Relaxed surfaces of Ti3NbN4 (Pm-3m)

Miller indices refer to the conventional cell with roughly a = 4.3 Å. A slab's termination, or an adsorbate's site, needn't be the most stable one. Unless it was free, the lattice is the bulk crystal's, which may come from another functional.

A (100) slab with O added as an adsorbate (N16Nb4OTi12), relaxed in RPBE with the first 16 atoms held:
33
Lattice="4.3236 4.3236 0 -4.3236 4.3236 0 0 0 21.2654" pbc="T T F"
N 0 0 6.045
N 0 4.324 6.045
N -2.162 2.162 6.125
N 2.162 2.162 6.125
Ti 0 2.162 6.266
Ti -2.162 4.324 6.266
Ti 2.162 4.324 6.266
Ti 0 6.485 6.266
Nb 0 0 8.302
Ti -2.162 2.162 8.302
N 0 2.162 8.302
Ti 2.162 2.162 8.302
N -2.162 4.324 8.302
Nb 0 4.324 8.302
N 2.162 4.324 8.302
N 0 6.485 8.302
Ti 0 2.098 10.447
Ti -2.226 4.324 10.447
Ti 2.226 4.324 10.447
Ti 0 6.549 10.447
N 0 0 10.509
N -2.162 2.162 10.464
N 2.162 2.162 10.464
N 0 4.324 10.499
Ti -2.162 2.162 12.47
Ti 2.162 2.162 12.47
Nb 0 4.324 12.48
N 0 2.161 12.646
N -2.163 4.324 12.646
N 2.163 4.324 12.646
N 0 6.486 12.646
Nb 4.323 4.323 13.141
O 0 0 14.865

A (100) slab with O added as an adsorbate (N16Nb4OTi12), relaxed in RPBE with the first 16 atoms held:
33
Lattice="4.3236 4.3236 0 -4.3236 4.3236 0 0 0 21.2654" pbc="T T F"
N 0 0 6.045
N 0 4.324 6.045
N -2.162 2.162 6.125
N 2.162 2.162 6.125
Ti 0 2.162 6.266
Ti -2.162 4.324 6.266
Ti 2.162 4.324 6.266
Ti 0 6.485 6.266
Nb 0 0 8.302
Ti -2.162 2.162 8.302
N 0 2.162 8.302
Ti 2.162 2.162 8.302
N -2.162 4.324 8.302
Nb 0 4.324 8.302
N 2.162 4.324 8.302
N 0 6.485 8.302
N 0 0 10.485
N -2.162 2.162 10.516
Ti 0.053 2.162 10.509
N 2.162 2.162 10.474
N 0 4.324 10.485
Ti 2.162 4.27 10.508
Ti -2.162 4.377 10.509
Ti -0.053 6.485 10.509
Nb 0 0 12.543
Ti -2.162 2.162 12.496
Nb 0 4.324 12.543
N -0.017 2.162 12.686
N -2.162 4.306 12.686
N 2.162 4.341 12.686
N 0.017 6.485 12.686
Ti 2.162 2.162 13.211
O 2.162 2.163 14.853
